Relaxed structures from a DFT study of these cases:
- a single Ir adatom on W(110)
- a 2-atom Ir cluster on W(110)
- a 3-atom Ir cluster on W(110)
- a 4-atom Ir cluster on W(110)
- a 5-atom Ir cluster on W(110)
- a 6-atom Ir cluster on W(110)

They can include metastable forms and reference structures, such as a clean host or a free molecule. Learned potentials proposed many of the starting structures, and made any amorphous part.

A slab (Ir4W96), relaxed in PBEsol with the first 48 atoms held:
100
Lattice="10.9275 -7.7269 0 7.285 10.3025 0 0 0 25.1433" pbc="T T F"
W 7.285 -5.151 1.995
W 10.017 -5.151 1.995
W 3.643 -2.575 1.995
W 6.375 -2.575 1.995
W 9.106 -2.575 1.995
W 11.838 -2.575 1.995
W 0 0 1.995
W 2.732 0 1.995
W 5.464 0 1.995
W 8.195 0 1.995
W 10.927 0 1.995
W 13.659 0 1.995
W 1.821 2.575 1.995
W 4.553 2.575 1.995
W 7.285 2.575 1.995
W 10.017 2.575 1.995
W 12.749 2.575 1.995
W 15.481 2.575 1.995
W 3.643 5.151 1.995
W 6.375 5.151 1.995
W 9.106 5.151 1.995
W 11.838 5.151 1.995
W 5.464 7.727 1.995
W 8.195 7.727 1.995
W 9.106 -6.439 4.227
W 5.464 -3.863 4.227
W 8.195 -3.863 4.227
W 10.927 -3.863 4.227
W 1.821 -1.288 4.227
W 4.553 -1.288 4.227
W 7.285 -1.288 4.227
W 10.017 -1.288 4.227
W 12.749 -1.288 4.227
W 0.911 1.288 4.227
W 3.643 1.288 4.227
W 6.375 1.288 4.227
W 9.106 1.288 4.227
W 11.838 1.288 4.227
W 14.57 1.288 4.227
W 2.732 3.863 4.227
W 5.464 3.863 4.227
W 8.195 3.863 4.227
W 10.927 3.863 4.227
W 13.659 3.863 4.227
W 4.553 6.439 4.227
W 7.285 6.44 4.227
W 10.017 6.44 4.227
W 6.375 9.015 4.227
W 8.233 0.013 6.437
W 10.961 0.013 6.43
W 13.688 0.018 6.426
W 10.014 2.575 6.446
W 12.752 2.577 6.447
W 9.077 5.134 6.426
W 11.804 5.139 6.43
W 14.532 5.139 6.437
W 9.981 -5.164 6.45
W 12.725 -5.151 6.483
W 3.653 -2.574 6.495
W 6.381 -2.573 6.505
W 9.1 -2.578 6.505
W 11.827 -2.577 6.495
W 14.549 -2.572 6.474
W 0.021 -0.01 6.474
W 2.755 0 6.483
W 5.5 0.013 6.451
W 4.532 2.585 6.474
W 7.276 2.58 6.459
W 15.489 2.571 6.459
W 6.353 5.149 6.457
W 5.485 7.729 6.457
W 8.216 7.723 6.474
W 0.907 1.265 8.622
W 3.646 1.311 8.622
W 6.4 1.312 8.599
W 9.143 1.31 8.593
W 11.875 1.313 8.591
W 14.601 1.294 8.6
W 10.891 3.838 8.591
W 13.623 3.841 8.594
W 16.366 3.839 8.599
W 5.423 3.869 8.615
W 8.165 3.857 8.6
W 7.262 6.422 8.622
W 4.576 6.456 8.622
W 6.415 9.009 8.615
W 8.033 -3.959 8.708
W 10.793 -3.943 8.706
W 13.571 -3.844 8.71
W 1.91 -1.308 8.711
W 4.688 -1.21 8.707
W 7.447 -1.192 8.707
W 10.162 -1.193 8.685
W 12.856 -1.195 8.659
W 9.908 6.345 8.66
W 12.602 6.343 8.686
Ir 11.861 -2.534 10.447
Ir 10.907 7.682 10.449
Ir 6.374 -2.564 10.462
Ir 9.107 -2.587 10.462

A slab (Ir4W96), relaxed in RPBE with the first 48 atoms held:
100
Lattice="11.0765 -7.8323 0 7.3843 10.443 0 0 0 25.4863" pbc="T T F"
W 7.384 -5.222 2.023
W 10.153 -5.222 2.023
W 3.692 -2.61 2.023
W 6.462 -2.61 2.023
W 9.231 -2.61 2.023
W 12 -2.61 2.023
W 0 0 2.023
W 2.769 0 2.023
W 5.538 0 2.023
W 8.307 0 2.023
W 11.076 0 2.023
W 13.846 0 2.023
W 1.846 2.61 2.023
W 4.615 2.61 2.023
W 7.384 2.61 2.023
W 10.153 2.61 2.023
W 12.923 2.61 2.023
W 15.692 2.61 2.023
W 3.693 5.222 2.023
W 6.462 5.222 2.023
W 9.231 5.222 2.023
W 12 5.222 2.023
W 5.538 7.832 2.023
W 8.307 7.832 2.023
W 9.231 -6.527 4.284
W 5.538 -3.916 4.284
W 8.307 -3.916 4.284
W 11.076 -3.916 4.284
W 1.846 -1.306 4.284
W 4.615 -1.306 4.284
W 7.384 -1.306 4.284
W 10.153 -1.306 4.284
W 12.923 -1.306 4.284
W 0.923 1.306 4.284
W 3.692 1.306 4.284
W 6.462 1.306 4.284
W 9.231 1.306 4.284
W 12 1.306 4.284
W 14.769 1.306 4.284
W 2.769 3.916 4.284
W 5.538 3.916 4.284
W 8.307 3.916 4.284
W 11.076 3.916 4.284
W 13.846 3.916 4.284
W 4.615 6.527 4.284
W 7.384 6.527 4.284
W 10.153 6.527 4.284
W 6.462 9.138 4.284
W 12.018 -2.585 6.534
W 11.082 0.027 6.517
W 13.847 0.002 6.54
W 10.141 2.62 6.546
W 12.908 2.617 6.544
W 15.671 2.581 6.511
W 18.441 2.599 6.537
W 3.716 5.236 6.517
W 6.474 5.213 6.546
W 9.232 5.224 6.545
W 11.996 5.229 6.548
W 14.764 5.199 6.537
W 5.549 7.82 6.544
W 8.315 7.832 6.548
W 10.151 -5.225 6.576
W 12.915 -5.219 6.581
W 3.699 -2.601 6.559
W 6.478 -2.618 6.576
W 9.235 -2.617 6.581
W 2.757 0.013 6.576
W 5.537 -0.001 6.575
W 8.314 -0.012 6.574
W 4.601 2.613 6.574
W 7.377 2.6 6.552
W 4.628 -1.288 8.739
W 12.958 -1.256 8.69
W 6.45 1.289 8.734
W 9.216 1.333 8.735
W 11.982 1.332 8.708
W 14.76 1.293 8.701
W 5.569 3.912 8.735
W 8.31 3.92 8.728
W 11.058 3.924 8.732
W 13.799 3.903 8.715
W 4.646 6.519 8.708
W 7.398 6.513 8.732
W 10.159 6.534 8.725
W 12.919 6.521 8.73
W 6.464 9.09 8.715
W 9.226 9.133 8.73
W 11.932 -6.583 8.836
W 8.277 -3.998 8.836
W 11.139 -3.828 8.82
W 7.434 -1.361 8.822
W 10.199 -1.213 8.793
W 3.624 1.333 8.822
W 16.517 3.778 8.754
W 2.841 3.99 8.793
Ir 10.053 -5.364 10.62
Ir 12.711 -4.904 10.65
Ir 9.6 -2.704 10.65
Ir 11.164 -3.792 12.329

A slab (Ir4W96), relaxed in PBEsol with the first 48 atoms held:
100
Lattice="10.9275 -7.7269 0 7.285 10.3025 0 0 0 25.1433" pbc="T T F"
W 7.285 -5.151 1.995
W 10.017 -5.151 1.995
W 3.643 -2.575 1.995
W 6.375 -2.575 1.995
W 9.106 -2.575 1.995
W 11.838 -2.575 1.995
W 0 0 1.995
W 2.732 0 1.995
W 5.464 0 1.995
W 8.195 0 1.995
W 10.927 0 1.995
W 13.659 0 1.995
W 1.821 2.575 1.995
W 4.553 2.575 1.995
W 7.285 2.575 1.995
W 10.017 2.575 1.995
W 12.749 2.575 1.995
W 15.481 2.575 1.995
W 3.643 5.151 1.995
W 6.375 5.151 1.995
W 9.106 5.151 1.995
W 11.838 5.151 1.995
W 5.464 7.727 1.995
W 8.195 7.727 1.995
W 9.106 -6.439 4.227
W 5.464 -3.863 4.227
W 8.195 -3.863 4.227
W 10.927 -3.863 4.227
W 1.821 -1.288 4.227
W 4.553 -1.288 4.227
W 7.285 -1.288 4.227
W 10.017 -1.288 4.227
W 12.749 -1.288 4.227
W 0.911 1.288 4.227
W 3.643 1.288 4.227
W 6.375 1.288 4.227
W 9.106 1.288 4.227
W 11.838 1.288 4.227
W 14.57 1.288 4.227
W 2.732 3.863 4.227
W 5.464 3.863 4.227
W 8.195 3.863 4.227
W 10.927 3.863 4.227
W 13.659 3.863 4.227
W 4.553 6.439 4.227
W 7.285 6.44 4.227
W 10.017 6.44 4.227
W 6.375 9.015 4.227
W 11.856 -2.55 6.441
W 10.932 0.026 6.426
W 13.661 0.003 6.449
W 15.461 2.548 6.422
W 18.194 2.564 6.445
W 14.565 5.13 6.445
W 3.666 5.165 6.426
W 10.014 -5.155 6.486
W 12.742 -5.15 6.491
W 3.65 -2.565 6.467
W 6.39 -2.582 6.485
W 9.11 -2.581 6.491
W 2.721 0.012 6.485
W 5.463 -0.001 6.484
W 8.2 -0.011 6.482
W 4.541 2.576 6.483
W 7.278 2.565 6.46
W 10.004 2.584 6.455
W 12.734 2.581 6.453
W 6.386 5.142 6.455
W 9.108 5.154 6.453
W 11.835 5.159 6.457
W 5.474 7.715 6.453
W 8.204 7.726 6.457
W 4.566 -1.269 8.625
W 12.785 -1.237 8.577
W 6.363 1.271 8.618
W 9.092 1.319 8.619
W 11.821 1.316 8.593
W 14.559 1.272 8.587
W 16.286 3.715 8.633
W 13.609 3.849 8.6
W 5.498 3.86 8.619
W 8.198 3.867 8.61
W 10.909 3.872 8.614
W 4.585 6.433 8.593
W 7.299 6.425 8.614
W 10.021 6.446 8.607
W 12.742 6.434 8.614
W 6.378 8.963 8.601
W 9.104 9.007 8.614
W 11.76 -6.501 8.71
W 8.163 -3.957 8.709
W 10.995 -3.768 8.69
W 7.339 -1.345 8.707
W 10.067 -1.185 8.666
W 3.57 1.319 8.707
W 2.812 3.945 8.666
Ir 9.924 -5.282 10.463
Ir 12.54 -4.844 10.489
Ir 9.465 -2.669 10.489
Ir 11.027 -3.722 12.126

A slab (Ir5W96), relaxed in r2SCAN+rVV10 with the first 48 atoms held:
101
Lattice="10.9521 -7.7443 0 7.3014 10.3257 0 0 0 25.2" pbc="T T F"
W 7.301 -5.163 2
W 10.039 -5.163 2
W 3.651 -2.581 2
W 6.389 -2.581 2
W 9.127 -2.581 2
W 11.865 -2.581 2
W 0 0 2
W 2.738 0 2
W 5.476 0 2
W 8.214 0 2
W 10.952 0 2
W 13.69 0 2
W 1.825 2.581 2
W 4.563 2.581 2
W 7.301 2.581 2
W 10.039 2.581 2
W 12.778 2.581 2
W 15.516 2.581 2
W 3.651 5.163 2
W 6.389 5.163 2
W 9.127 5.163 2
W 11.865 5.163 2
W 5.476 7.744 2
W 8.214 7.744 2
W 9.127 -6.454 4.236
W 5.476 -3.872 4.236
W 8.214 -3.872 4.236
W 10.952 -3.872 4.236
W 1.825 -1.291 4.236
W 4.563 -1.291 4.236
W 7.301 -1.291 4.236
W 10.039 -1.291 4.236
W 12.778 -1.291 4.236
W 0.913 1.291 4.236
W 3.651 1.291 4.236
W 6.389 1.291 4.236
W 9.127 1.291 4.236
W 11.865 1.291 4.236
W 14.603 1.291 4.236
W 2.738 3.872 4.236
W 5.476 3.872 4.236
W 8.214 3.872 4.236
W 10.952 3.872 4.236
W 13.69 3.872 4.236
W 4.563 6.454 4.236
W 7.301 6.454 4.236
W 10.039 6.454 4.236
W 6.389 9.035 4.236
W 11.9 -2.566 6.45
W 7.267 2.56 6.449
W 10.005 2.566 6.449
W 3.685 5.184 6.45
W 7.301 -5.163 6.523
W 10.032 -5.167 6.518
W 12.761 -5.159 6.504
W 3.687 -2.565 6.469
W 6.429 -2.568 6.464
W 9.165 -2.572 6.456
W 2.714 0.009 6.495
W 5.457 0.01 6.488
W 8.208 -0.001 6.473
W 10.952 0 6.467
W 13.697 0.001 6.473
W 4.535 2.586 6.49
W 12.739 2.572 6.456
W 15.475 2.567 6.464
W 18.218 2.565 6.468
W 6.417 5.158 6.49
W 9.143 5.159 6.504
W 11.873 5.166 6.518
W 5.495 7.734 6.488
W 8.239 7.735 6.495
W 1.826 -1.291 8.635
W 4.574 -1.256 8.63
W 7.336 -1.275 8.623
W 10.082 -1.283 8.62
W 12.809 -1.259 8.615
W 6.342 1.288 8.627
W 9.095 1.259 8.615
W 11.822 1.283 8.62
W 14.568 1.275 8.623
W 4.611 6.456 8.627
W 6.378 9 8.63
W 11.742 -6.519 8.727
W 5.616 -3.775 8.73
W 8.365 -3.796 8.733
W 11.075 -3.78 8.711
W 3.559 1.305 8.734
W 8.134 3.78 8.682
W 10.83 3.779 8.71
W 13.54 3.797 8.733
W 16.29 3.775 8.729
W 5.476 3.872 8.651
W 2.819 3.964 8.683
W 7.393 6.44 8.734
W 10.163 6.519 8.727
Ir 7.301 -5.163 10.508
Ir 10.06 -5.188 10.498
Ir 1.875 2.621 10.495
Ir 9.075 5.125 10.495
Ir 11.844 5.187 10.497

A slab (Ir5W96), relaxed in r2SCAN+rVV10 with the first 48 atoms held:
101
Lattice="10.9521 -7.7443 0 7.3014 10.3257 0 0 0 25.2" pbc="T T F"
W 7.301 -5.163 2
W 10.039 -5.163 2
W 3.651 -2.581 2
W 6.389 -2.581 2
W 9.127 -2.581 2
W 11.865 -2.581 2
W 0 0 2
W 2.738 0 2
W 5.476 0 2
W 8.214 0 2
W 10.952 0 2
W 13.69 0 2
W 1.825 2.581 2
W 4.563 2.581 2
W 7.301 2.581 2
W 10.039 2.581 2
W 12.778 2.581 2
W 15.516 2.581 2
W 3.651 5.163 2
W 6.389 5.163 2
W 9.127 5.163 2
W 11.865 5.163 2
W 5.476 7.744 2
W 8.214 7.744 2
W 9.127 -6.454 4.236
W 5.476 -3.872 4.236
W 8.214 -3.872 4.236
W 10.952 -3.872 4.236
W 1.825 -1.291 4.236
W 4.563 -1.291 4.236
W 7.301 -1.291 4.236
W 10.039 -1.291 4.236
W 12.778 -1.291 4.236
W 0.913 1.291 4.236
W 3.651 1.291 4.236
W 6.389 1.291 4.236
W 9.127 1.291 4.236
W 11.865 1.291 4.236
W 14.603 1.291 4.236
W 2.738 3.872 4.236
W 5.476 3.872 4.236
W 8.214 3.872 4.236
W 10.952 3.872 4.236
W 13.69 3.872 4.236
W 4.563 6.454 4.236
W 7.301 6.454 4.236
W 10.039 6.454 4.236
W 6.389 9.035 4.236
W 10.022 -5.179 6.448
W 2.732 -0.019 6.446
W 5.499 7.768 6.445
W 12.761 -5.178 6.465
W 6.382 -2.574 6.473
W 9.117 -2.606 6.459
W 11.86 -2.578 6.507
W 0.003 -0.003 6.471
W 5.47 0.014 6.496
W 8.213 -0.002 6.501
W 10.954 -0.005 6.512
W 13.706 0.017 6.468
W 4.561 2.592 6.51
W 7.299 2.576 6.509
W 10.044 2.564 6.502
W 12.78 2.596 6.455
W 15.515 2.591 6.47
W 9.13 5.149 6.48
W 3.654 5.167 6.497
W 6.396 5.18 6.47
W 11.861 5.166 6.471
W 14.59 5.166 6.469
W 8.226 7.739 6.473
W 10.955 7.738 6.473
W 9.11 -6.443 8.619
W 8.179 -3.876 8.621
W 1.842 -1.303 8.62
W 4.557 -1.309 8.638
W 7.275 -1.287 8.629
W 0.89 1.26 8.606
W 14.623 1.342 8.612
W 8.224 3.858 8.639
W 10.962 3.883 8.643
W 13.677 3.888 8.624
W 10.046 6.449 8.644
W 12.771 6.449 8.639
W 7.343 6.463 8.629
W 6.416 9.042 8.618
W 10.886 -3.919 8.713
W 13.616 -3.906 8.713
W 9.979 -1.382 8.709
W 12.872 -1.216 8.723
W 3.612 1.22 8.691
W 9.155 1.238 8.743
W 6.364 1.337 8.729
W 11.904 1.358 8.701
W 5.514 3.947 8.743
W 4.648 6.572 8.675
Ir 14.626 -2.421 10.526
Ir 11.113 -0.165 10.487
Ir 4.205 2.696 10.512
Ir 11.97 -2.763 10.616
Ir 13.427 -4.108 12.059

A slab (Ir5W96), relaxed in RPBE with the first 48 atoms held:
101
Lattice="11.0765 -7.8323 0 7.3843 10.443 0 0 0 25.4863" pbc="T T F"
W 7.384 -5.222 2.023
W 10.153 -5.222 2.023
W 3.692 -2.61 2.023
W 6.462 -2.61 2.023
W 9.231 -2.61 2.023
W 12 -2.61 2.023
W 0 0 2.023
W 2.769 0 2.023
W 5.538 0 2.023
W 8.307 0 2.023
W 11.076 0 2.023
W 13.846 0 2.023
W 1.846 2.61 2.023
W 4.615 2.61 2.023
W 7.384 2.61 2.023
W 10.153 2.61 2.023
W 12.923 2.61 2.023
W 15.692 2.61 2.023
W 3.693 5.222 2.023
W 6.462 5.222 2.023
W 9.231 5.222 2.023
W 12 5.222 2.023
W 5.538 7.832 2.023
W 8.307 7.832 2.023
W 9.231 -6.527 4.284
W 5.538 -3.916 4.284
W 8.307 -3.916 4.284
W 11.076 -3.916 4.284
W 1.846 -1.306 4.284
W 4.615 -1.306 4.284
W 7.384 -1.306 4.284
W 10.153 -1.306 4.284
W 12.923 -1.306 4.284
W 0.923 1.306 4.284
W 3.692 1.306 4.284
W 6.462 1.306 4.284
W 9.231 1.306 4.284
W 12 1.306 4.284
W 14.769 1.306 4.284
W 2.769 3.916 4.284
W 5.538 3.916 4.284
W 8.307 3.916 4.284
W 11.076 3.916 4.284
W 13.846 3.916 4.284
W 4.615 6.527 4.284
W 7.384 6.527 4.284
W 10.153 6.527 4.284
W 6.462 9.138 4.284
W 3.732 -2.596 6.542
W 6.505 -2.597 6.537
W 9.273 -2.602 6.527
W 12.037 -2.595 6.52
W 8.301 -0.002 6.543
W 11.077 0 6.537
W 13.852 0.002 6.543
W 7.349 2.588 6.518
W 10.116 2.595 6.52
W 12.881 2.602 6.527
W 15.648 2.597 6.537
W 18.421 2.596 6.542
W 3.728 5.244 6.518
W 7.385 -5.222 6.603
W 10.144 -5.226 6.598
W 12.905 -5.218 6.582
W 2.742 0.01 6.569
W 5.517 0.01 6.559
W 4.585 2.616 6.562
W 6.492 5.216 6.562
W 9.248 5.218 6.582
W 12.009 5.226 6.598
W 5.559 7.822 6.559
W 8.335 7.822 6.569
W 1.846 -1.305 8.725
W 4.627 -1.269 8.718
W 7.422 -1.288 8.711
W 10.201 -1.295 8.709
W 12.958 -1.273 8.704
W 6.412 1.304 8.716
W 9.195 1.273 8.704
W 11.953 1.295 8.709
W 14.732 1.288 8.711
W 5.538 3.916 8.739
W 4.665 6.529 8.716
W 6.449 9.101 8.718
W 11.863 -6.593 8.829
W 5.693 -3.815 8.833
W 8.475 -3.834 8.836
W 11.212 -3.817 8.811
W 3.602 1.321 8.826
W 8.221 3.819 8.778
W 10.942 3.817 8.811
W 13.678 3.834 8.835
W 16.46 3.815 8.833
W 2.856 4.013 8.778
W 7.476 6.512 8.826
W 10.289 6.593 8.83
Ir 7.384 -5.221 10.624
Ir 10.175 -5.243 10.616
Ir 1.915 2.642 10.612
Ir 9.162 5.19 10.613
Ir 11.977 5.244 10.616

A slab (Ir5W96), relaxed in PBEsol with the first 48 atoms held:
101
Lattice="10.9275 -7.7269 0 7.285 10.3025 0 0 0 25.1433" pbc="T T F"
W 7.285 -5.151 1.995
W 10.017 -5.151 1.995
W 3.643 -2.575 1.995
W 6.375 -2.575 1.995
W 9.106 -2.575 1.995
W 11.838 -2.575 1.995
W 0 0 1.995
W 2.732 0 1.995
W 5.464 0 1.995
W 8.195 0 1.995
W 10.927 0 1.995
W 13.659 0 1.995
W 1.821 2.575 1.995
W 4.553 2.575 1.995
W 7.285 2.575 1.995
W 10.017 2.575 1.995
W 12.749 2.575 1.995
W 15.481 2.575 1.995
W 3.643 5.151 1.995
W 6.375 5.151 1.995
W 9.106 5.151 1.995
W 11.838 5.151 1.995
W 5.464 7.727 1.995
W 8.195 7.727 1.995
W 9.106 -6.439 4.227
W 5.464 -3.863 4.227
W 8.195 -3.863 4.227
W 10.927 -3.863 4.227
W 1.821 -1.288 4.227
W 4.553 -1.288 4.227
W 7.285 -1.288 4.227
W 10.017 -1.288 4.227
W 12.749 -1.288 4.227
W 0.911 1.288 4.227
W 3.643 1.288 4.227
W 6.375 1.288 4.227
W 9.106 1.288 4.227
W 11.838 1.288 4.227
W 14.57 1.288 4.227
W 2.732 3.863 4.227
W 5.464 3.863 4.227
W 8.195 3.863 4.227
W 10.927 3.863 4.227
W 13.659 3.863 4.227
W 4.553 6.439 4.227
W 7.285 6.44 4.227
W 10.017 6.44 4.227
W 6.375 9.015 4.227
W 6.417 -2.562 6.446
W 9.147 -2.567 6.437
W 11.874 -2.559 6.429
W 10.928 0 6.447
W 7.25 2.554 6.428
W 9.981 2.559 6.429
W 12.708 2.567 6.437
W 15.438 2.562 6.446
W 3.677 5.173 6.428
W 7.285 -5.151 6.509
W 10.008 -5.156 6.504
W 12.732 -5.147 6.489
W 3.68 -2.56 6.451
W 2.705 0.01 6.479
W 5.443 0.011 6.468
W 8.189 -0.003 6.453
W 13.666 0.003 6.453
W 4.524 2.58 6.471
W 18.175 2.56 6.451
W 6.403 5.147 6.471
W 9.123 5.147 6.489
W 11.847 5.156 6.504
W 5.484 7.716 6.468
W 8.222 7.717 6.479
W 1.821 -1.288 8.614
W 7.321 -1.269 8.599
W 10.061 -1.277 8.595
W 12.781 -1.252 8.591
W 4.564 -1.248 8.605
W 6.324 1.285 8.601
W 9.074 1.252 8.591
W 11.794 1.277 8.596
W 14.534 1.269 8.599
W 5.464 3.864 8.627
W 4.604 6.442 8.601
W 6.363 8.975 8.605
W 11.695 -6.511 8.702
W 5.63 -3.759 8.705
W 8.374 -3.781 8.71
W 11.076 -3.765 8.687
W 3.546 1.311 8.709
W 8.097 3.76 8.656
W 10.779 3.765 8.687
W 13.481 3.781 8.71
W 16.225 3.759 8.705
W 2.831 3.967 8.656
W 7.382 6.417 8.709
W 10.16 6.511 8.702
Ir 12.777 -5.103 10.45
Ir 9.077 5.103 10.45
Ir 7.285 -5.151 10.466
Ir 10.027 -5.172 10.456
Ir 11.828 5.172 10.456

A slab (Ir5W96), relaxed in RPBE with the first 48 atoms held:
101
Lattice="11.0765 -7.8323 0 7.3843 10.443 0 0 0 25.4863" pbc="T T F"
W 7.384 -5.222 2.023
W 10.153 -5.222 2.023
W 3.692 -2.61 2.023
W 6.462 -2.61 2.023
W 9.231 -2.61 2.023
W 12 -2.61 2.023
W 0 0 2.023
W 2.769 0 2.023
W 5.538 0 2.023
W 8.307 0 2.023
W 11.076 0 2.023
W 13.846 0 2.023
W 1.846 2.61 2.023
W 4.615 2.61 2.023
W 7.384 2.61 2.023
W 10.153 2.61 2.023
W 12.923 2.61 2.023
W 15.692 2.61 2.023
W 3.693 5.222 2.023
W 6.462 5.222 2.023
W 9.231 5.222 2.023
W 12 5.222 2.023
W 5.538 7.832 2.023
W 8.307 7.832 2.023
W 9.231 -6.527 4.284
W 5.538 -3.916 4.284
W 8.307 -3.916 4.284
W 11.076 -3.916 4.284
W 1.846 -1.306 4.284
W 4.615 -1.306 4.284
W 7.384 -1.306 4.284
W 10.153 -1.306 4.284
W 12.923 -1.306 4.284
W 0.923 1.306 4.284
W 3.692 1.306 4.284
W 6.462 1.306 4.284
W 9.231 1.306 4.284
W 12 1.306 4.284
W 14.769 1.306 4.284
W 2.769 3.916 4.284
W 5.538 3.916 4.284
W 8.307 3.916 4.284
W 11.076 3.916 4.284
W 13.846 3.916 4.284
W 4.615 6.527 4.284
W 7.384 6.527 4.284
W 10.153 6.527 4.284
W 6.462 9.138 4.284
W 10.135 -5.237 6.519
W 12.905 -5.237 6.539
W 6.455 -2.603 6.545
W 9.223 -2.637 6.531
W 0.003 -0.003 6.542
W 2.764 -0.019 6.516
W 13.86 0.017 6.543
W 12.925 2.625 6.524
W 15.69 2.622 6.541
W 6.467 5.241 6.543
W 11.995 5.224 6.544
W 14.755 5.226 6.541
W 8.32 7.827 6.545
W 11.081 7.827 6.545
W 5.561 7.858 6.514
W 11.997 -2.608 6.587
W 5.532 0.016 6.57
W 8.307 -0.002 6.576
W 11.081 -0.007 6.591
W 4.611 2.622 6.586
W 7.38 2.606 6.583
W 10.158 2.592 6.576
W 3.695 5.227 6.574
W 9.232 5.207 6.552
W 8.271 -3.923 8.712
W 4.608 -1.327 8.727
W 7.357 -1.304 8.719
W 0.898 1.268 8.694
W 14.789 1.363 8.703
W 8.318 3.906 8.729
W 11.087 3.931 8.732
W 13.833 3.934 8.715
W 16.596 3.926 8.709
W 7.428 6.539 8.718
W 10.16 6.525 8.735
W 12.915 6.523 8.73
W 6.489 9.147 8.706
W 9.246 9.124 8.71
W 11.01 -3.968 8.815
W 13.772 -3.956 8.817
W 10.096 -1.406 8.808
W 13.018 -1.231 8.831
W 3.652 1.23 8.789
W 9.257 1.259 8.831
W 6.435 1.356 8.821
W 12.039 1.377 8.802
W 5.574 3.994 8.842
W 4.705 6.654 8.768
Ir 14.817 -2.45 10.641
Ir 11.242 -0.167 10.601
Ir 4.252 2.715 10.641
Ir 12.134 -2.839 10.746
Ir 13.649 -4.113 12.265

A slab (Ir5W96), relaxed in PBEsol with the first 48 atoms held:
101
Lattice="10.9275 -7.7269 0 7.285 10.3025 0 0 0 25.1433" pbc="T T F"
W 7.285 -5.151 1.995
W 10.017 -5.151 1.995
W 3.643 -2.575 1.995
W 6.375 -2.575 1.995
W 9.106 -2.575 1.995
W 11.838 -2.575 1.995
W 0 0 1.995
W 2.732 0 1.995
W 5.464 0 1.995
W 8.195 0 1.995
W 10.927 0 1.995
W 13.659 0 1.995
W 1.821 2.575 1.995
W 4.553 2.575 1.995
W 7.285 2.575 1.995
W 10.017 2.575 1.995
W 12.749 2.575 1.995
W 15.481 2.575 1.995
W 3.643 5.151 1.995
W 6.375 5.151 1.995
W 9.106 5.151 1.995
W 11.838 5.151 1.995
W 5.464 7.727 1.995
W 8.195 7.727 1.995
W 9.106 -6.439 4.227
W 5.464 -3.863 4.227
W 8.195 -3.863 4.227
W 10.927 -3.863 4.227
W 1.821 -1.288 4.227
W 4.553 -1.288 4.227
W 7.285 -1.288 4.227
W 10.017 -1.288 4.227
W 12.749 -1.288 4.227
W 0.911 1.288 4.227
W 3.643 1.288 4.227
W 6.375 1.288 4.227
W 9.106 1.288 4.227
W 11.838 1.288 4.227
W 14.57 1.288 4.227
W 2.732 3.863 4.227
W 5.464 3.863 4.227
W 8.195 3.863 4.227
W 10.927 3.863 4.227
W 13.659 3.863 4.227
W 4.553 6.439 4.227
W 7.285 6.44 4.227
W 10.017 6.44 4.227
W 6.375 9.015 4.227
W 9.999 -5.167 6.428
W 12.732 -5.167 6.447
W 9.097 -2.599 6.44
W 2.727 -0.018 6.426
W 13.675 0.018 6.45
W 12.751 2.59 6.434
W 14.557 5.155 6.45
W 5.485 7.75 6.426
W 6.368 -2.567 6.454
W 11.835 -2.574 6.496
W 0.003 -0.003 6.451
W 5.459 0.015 6.479
W 8.194 -0.002 6.486
W 10.931 -0.006 6.502
W 4.55 2.586 6.497
W 7.282 2.57 6.493
W 10.021 2.558 6.484
W 15.48 2.586 6.45
W 9.108 5.137 6.46
W 3.646 5.157 6.486
W 6.381 5.168 6.451
W 11.834 5.155 6.452
W 8.207 7.721 6.454
W 10.931 7.722 6.453
W 8.155 -3.872 8.595
W 4.545 -1.314 8.613
W 7.254 -1.284 8.605
W 0.884 1.251 8.582
W 14.593 1.347 8.59
W 8.211 3.852 8.614
W 10.936 3.883 8.618
W 13.647 3.883 8.599
W 16.373 3.871 8.594
W 10.023 6.437 8.616
W 12.741 6.435 8.612
W 7.331 6.453 8.604
W 4.649 6.571 8.648
W 6.403 9.026 8.593
W 9.121 9 8.594
W 10.851 -3.923 8.685
W 13.578 -3.914 8.694
W 9.954 -1.393 8.685
W 12.851 -1.203 8.704
W 3.601 1.202 8.661
W 9.14 1.235 8.715
W 6.347 1.342 8.707
W 11.883 1.37 8.673
W 5.505 3.951 8.716
Ir 11.102 -0.167 10.443
Ir 14.603 -2.421 10.489
Ir 4.213 2.683 10.476
Ir 11.949 -2.767 10.578
Ir 13.424 -4.093 12.025
